Relaxed crystal structures

KC2HO2N10·H2O (P21/c), relaxed in r2SCAN:
{"group": "P2_1/c", "cell": {"a": 6.311, "b": 18.236, "c": 7.878, "beta": 94.67}, "sites": [["K", "4e", 0.1817, 0.0022, 0.1979], ["C", "4e", 0.1032, 0.1776, 0.4185], ["C", "4e", 0.3527, 0.2343, 0.789], ["O", "4e", 0.0917, 0.607, 0.4549], ["O", "4e", 0.2721, 0.0538, 0.8677], ["O", "4e", 0.4855, 0.6058, 0.7706], ["N", "4e", 0.0356, 0.7234, 0.0216], ["N", "4e", 0.0692, 0.1071, 0.458], ["N", "4e", 0.0982, 0.6083, 0.9534], ["N", "4e", 0.1563, 0.6771, 0.9431], ["N", "4e", 0.2585, 0.1734, 0.8419], ["N", "4e", 0.271, 0.1981, 0.3254], ["N", "4e", 0.3546, 0.1094, 0.8105], ["N", "4e", 0.3936, 0.1451, 0.2614], ["N", "4e", 0.4602, 0.6786, 0.31], ["N", "4e", 0.4771, 0.748, 0.7977], ["H", "4e", 0.0148, 0.6443, 0.5124], ["H", "4e", 0.213, 0.6318, 0.4127], ["H", "4e", 0.2873, 0.6957, 0.8786]]}

K2C3O3N3H (Cmcm), relaxed in r2SCAN:
{"group": "Cmcm", "cell": {"a": 13.087, "b": 6.631, "c": 6.84}, "sites": [["K", "8e", 0.177, 0, 0], ["C", "4c", 0, 0.2455, 0.25], ["C", "8g", 0.0926, 0.5415, 0.25], ["O", "4c", 0, 0.0535, 0.25], ["O", "8g", 0.1726, 0.6468, 0.25], ["N", "4c", 0, 0.6402, 0.25], ["N", "8g", 0.0926, 0.3397, 0.25], ["H", "4c", 0, 0.794, 0.25]]}

KC3ON4H (Fdd2), relaxed in r2SCAN:
{"group": "Fdd2", "cell": {"a": 31.538, "b": 16.508, "c": 3.642}, "sites": [["K", "16b", 0.1929, 0.5298, 0.65], ["C", "16b", 0.1557, 0.2415, 0.9095], ["C", "16b", 0.1326, 0.3712, 0.0252], ["C", "16b", 0.2038, 0.3452, 0.1137], ["O", "16b", 0.2411, 0.3655, 0.186], ["N", "16b", 0.1714, 0.3985, 0.1218], ["N", "16b", 0.1246, 0.2952, -0.1035], ["N", "16b", 0.1952, 0.2656, 1.0256], ["N", "16b", 0.1537, 0.1639, 0.8106], ["H", "16b", 0.2181, 0.2221, 1.0548]]}

K2C6ON8 (Fddd), relaxed in r2SCAN:
{"group": "Fddd", "origin": 1, "cell": {"a": 67.379, "b": 13.393, "c": 3.702}, "sites": [["K", "16e", 0.6479, 0, 0], ["K", "16f", 0, 0.6326, 0], ["C", "16e", 0.0405, 0, 0], ["C", "16e", 0.1008, 0, 0], ["C", "32h", 0.0422, 0.1634, 0.2009], ["C", "32h", 0.0714, 0.0787, 0.1592], ["O", "16e", 0.1191, 0, 0], ["N", "16e", 0.061, 0, 0], ["N", "16e", 0.218, 0, 0], ["N", "32h", 0.0309, 0.0849, 0.072], ["N", "32h", 0.0612, 0.1545, 0.2968], ["N", "32h", 0.0909, 0.0776, 0.1676]]}

K3C6O2N8H (C2/c), relaxed in r2SCAN:
{"group": "C2/c", "cell": {"a": 16.782, "b": 3.796, "c": 31.636, "beta": 90.82}, "sites": [["K", "8f", 0.3067, 0.7624, 0.1942], ["K", "8f", 0.5425, 1.0158, 0.0521], ["K", "4e", 0, 0.7721, 0.25], ["K", "4d", 0.25, 0.75, 0], ["C", "8f", 0.0312, 1.1144, 0.1539], ["C", "8f", 0.1598, 1.151, 0.1328], ["C", "8f", 0.1292, 0.3552, 0.1978], ["C", "8f", 0.2905, 0.2266, 0.0946], ["C", "8f", 0.411, 0.4307, 0.1177], ["C", "8f", 0.381, 0.4086, 0.0459], ["O", "8f", 0.15, 0.5071, 0.2316], ["O", "8f", 0.3999, 0.459, 0.0074], ["N", "8f", 0.1868, 0.2865, 0.1684], ["N", "8f", 0.0848, 1.0575, 0.1223], ["N", "8f", 0.0519, 1.2649, 0.191], ["N", "8f", 0.9542, 1.0097, 0.152], ["N", "8f", 0.4324, 0.5018, 0.0773], ["N", "8f", 0.3378, 0.2861, 0.1272], ["N", "8f", 0.3078, 0.2674, 0.0537], ["N", "8f", 0.2134, 1.0981, 0.1], ["H", "8f", 0.1852, 1.0502, 0.0722]]}

KC3ON4H (C2/c), no spin, relaxed in r2SCAN:
{"group": "C2/c", "cell": {"a": 16.61, "b": 3.637, "c": 30.901, "beta": 90.97}, "sites": [["K", "8f", 0.2786, 0.8722, 0.1953], ["K", "8f", 0.5571, 1.1753, 0.0528], ["C", "8f", 0.9921, 0.1988, 0.1549], ["C", "8f", 0.1244, 0.2323, 0.1345], ["C", "8f", 0.0954, 0.4207, 0.2039], ["C", "8f", 0.2478, 0.2862, 0.0967], ["C", "8f", 0.374, 0.493, 0.1173], ["C", "8f", 0.3542, 0.3579, 0.045], ["O", "8f", 0.1144, 0.5361, 0.2408], ["O", "8f", 0.3754, 0.3291, 0.0065], ["N", "8f", 0.1509, 0.3595, 0.1732], ["N", "8f", 0.047, 0.1353, 0.1252], ["N", "8f", 0.0157, 0.356, 0.1937], ["N", "8f", 0.9142, 1.1192, 0.1526], ["N", "8f", 0.4037, 0.4774, 0.077], ["N", "8f", 0.2974, 0.3945, 0.128], ["N", "8f", 0.2761, 0.2643, 0.0552], ["N", "8f", 0.1708, 0.1883, 0.0994], ["H", "8f", 0.9724, 0.4149, 0.2158], ["H", "8f", 0.2349, 0.1918, 0.032]]}

KC3ON4H (C2/c), relaxed in r2SCAN:
{"group": "C2/c", "cell": {"a": 16.61, "b": 3.637, "c": 30.9, "beta": 90.98}, "sites": [["K", "8f", 0.2785, 0.8728, 0.1953], ["K", "8f", 0.5571, 0.1763, 0.0528], ["C", "8f", 0.9921, 0.1993, 0.1549], ["C", "8f", 0.1243, 0.2332, 0.1345], ["C", "8f", 0.0954, 0.4215, 0.2039], ["C", "8f", 0.2478, 0.2868, 0.0967], ["C", "8f", 0.374, 0.4932, 0.1174], ["C", "8f", 0.3542, 0.3577, 0.0451], ["O", "8f", 0.1144, 0.5369, 0.2408], ["O", "8f", 0.3755, 0.3285, 0.0065], ["N", "8f", 0.1509, 0.3604, 0.1732], ["N", "8f", 0.0469, 0.1361, 0.1252], ["N", "8f", 0.0157, 0.3566, 0.1937], ["N", "8f", 0.9142, 0.1196, 0.1526], ["N", "8f", 0.4037, 0.4771, 0.077], ["N", "8f", 0.2974, 0.3949, 0.128], ["N", "8f", 0.2761, 0.2648, 0.0552], ["N", "8f", 0.1707, 0.1893, 0.0994], ["H", "8f", 0.9723, 0.4153, 0.2158], ["H", "8f", 0.2349, 0.1927, 0.0319]]}

KC3ON4H (C2/c), relaxed in PBE0:
{"group": "C2/c", "cell": {"a": 16.602, "b": 3.867, "c": 31.344, "beta": 91.09}, "sites": [["K", "8f", 0.2791, 0.8396, 0.1921], ["K", "8f", 0.5602, 0.2083, 0.0519], ["C", "8f", 0.9905, 0.1392, 0.1536], ["C", "8f", 0.1209, 0.2172, 0.1329], ["C", "8f", 0.0942, 0.3095, 0.2037], ["C", "8f", 0.244, 0.2874, 0.0955], ["C", "8f", 0.3721, 0.4475, 0.1164], ["C", "8f", 0.3506, 0.3364, 0.0451], ["O", "8f", 0.1139, 0.3734, 0.2413], ["O", "8f", 0.3715, 0.3089, 0.0072], ["N", "8f", 0.1484, 0.2991, 0.1722], ["N", "8f", 0.0439, 0.128, 0.123], ["N", "8f", 0.015, 0.2463, 0.1935], ["N", "8f", 0.9132, 0.054, 0.1513], ["N", "8f", 0.4016, 0.4246, 0.077], ["N", "8f", 0.2947, 0.3688, 0.1267], ["N", "8f", 0.2714, 0.2762, 0.0546], ["N", "8f", 0.1662, 0.2101, 0.0977], ["H", "8f", 0.9723, 0.2689, 0.2164], ["H", "8f", 0.2293, 0.223, 0.0315]]}

KC3ON4H (C2/c), no spin, relaxed in r2SCAN:
{"group": "C2/c", "cell": {"a": 16.724, "b": 3.57, "c": 31.363, "beta": 93.47}, "sites": [["K", "8f", 0.5506, 0.1368, 0.1972], ["K", "8f", 0.8112, 0.4391, 0.0514], ["C", "8f", 0.2557, 0.4013, 0.154], ["C", "8f", 0.3839, 0.4911, 0.1329], ["C", "8f", 0.3643, 0.5905, 0.2042], ["C", "8f", 0.5037, 0.5541, 0.0957], ["C", "8f", 0.6331, 0.7207, 0.1168], ["C", "8f", 0.6066, 0.599, 0.0452], ["O", "8f", 0.3861, 0.6719, 0.2418], ["O", "8f", 0.6248, 0.5656, 0.0071], ["N", "8f", 0.4145, 0.59, 0.1721], ["N", "8f", 0.3058, 0.4, 0.1229], ["N", "8f", 0.2853, 0.4945, 0.1947], ["N", "8f", 0.1782, 0.3198, 0.1521], ["N", "8f", 0.6596, 0.6998, 0.0771], ["N", "8f", 0.5563, 0.6473, 0.127], ["N", "8f", 0.5285, 0.53, 0.0547], ["N", "8f", 0.4263, 0.4733, 0.0977], ["H", "8f", 0.2466, 0.4861, 0.2182], ["H", "8f", 0.4852, 0.4655, 0.0317]]}

KC3ON4H (C2/c), relaxed in r2SCAN:
{"group": "C2/c", "cell": {"a": 16.721, "b": 3.568, "c": 31.36, "beta": 93.48}, "sites": [["K", "8f", 0.5506, 0.1367, 0.1971], ["K", "8f", 0.8111, 0.4401, 0.0514], ["C", "8f", 0.2556, 0.4005, 0.154], ["C", "8f", 0.3838, 0.492, 0.1329], ["C", "8f", 0.3643, 0.5901, 0.2042], ["C", "8f", 0.5035, 0.5548, 0.0957], ["C", "8f", 0.633, 0.7204, 0.1168], ["C", "8f", 0.6065, 0.5987, 0.0452], ["O", "8f", 0.3861, 0.6717, 0.2418], ["O", "8f", 0.6248, 0.5651, 0.0072], ["N", "8f", 0.4144, 0.591, 0.1721], ["N", "8f", 0.3057, 0.4007, 0.1229], ["N", "8f", 0.2854, 0.4923, 0.1947], ["N", "8f", 0.1782, 0.3189, 0.1522], ["N", "8f", 0.6596, 0.6992, 0.0771], ["N", "8f", 0.5562, 0.6478, 0.1269], ["N", "8f", 0.5284, 0.5301, 0.0547], ["N", "8f", 0.4261, 0.4744, 0.0977], ["H", "8f", 0.2467, 0.4833, 0.2183], ["H", "8f", 0.485, 0.4663, 0.0316]]}

KC3ON4H (P21/c), relaxed in r2SCAN:
{"group": "P2_1/c", "cell": {"a": 3.618, "b": 15.654, "c": 8.564, "beta": 102.89}, "sites": [["K", "4e", 0.3585, 0.1025, 0.1138], ["C", "4e", 0.9281, 0.1914, 0.4834], ["C", "4e", 0.9263, 0.2329, 0.7405], ["C", "4e", 1.0079, 0.0895, 0.7], ["O", "4e", 0.0602, 0.0131, 0.7436], ["N", "4e", 0.9795, 0.1534, 0.8017], ["N", "4e", 0.8897, 0.2536, 0.5826], ["N", "4e", -0.0183, 0.1091, 0.5411], ["N", "4e", 0.9175, 0.1956, 0.3274], ["H", "4e", -0.0007, 0.0632, 0.4584]]}

KC3ON4H (P21/c), relaxed in r2SCAN:
{"group": "P2_1/c", "cell": {"a": 3.648, "b": 8.405, "c": 16.16, "beta": 107.12}, "sites": [["K", "4e", 0.3541, 0.0568, 0.1146], ["C", "4e", -0.0049, 0.4642, 0.1886], ["C", "4e", -0.0405, 0.7233, 0.2322], ["C", "4e", -0.0455, 0.6832, 0.0905], ["O", "4e", -0.0527, 0.7298, 0.0165], ["N", "4e", -0.0632, 0.7855, 0.1539], ["N", "4e", -0.0287, 0.5648, 0.2497], ["N", "4e", -0.0106, 0.5226, 0.1088], ["N", "4e", 0.0261, 0.3069, 0.1953], ["H", "4e", 0.0082, 0.4414, 0.0628]]}
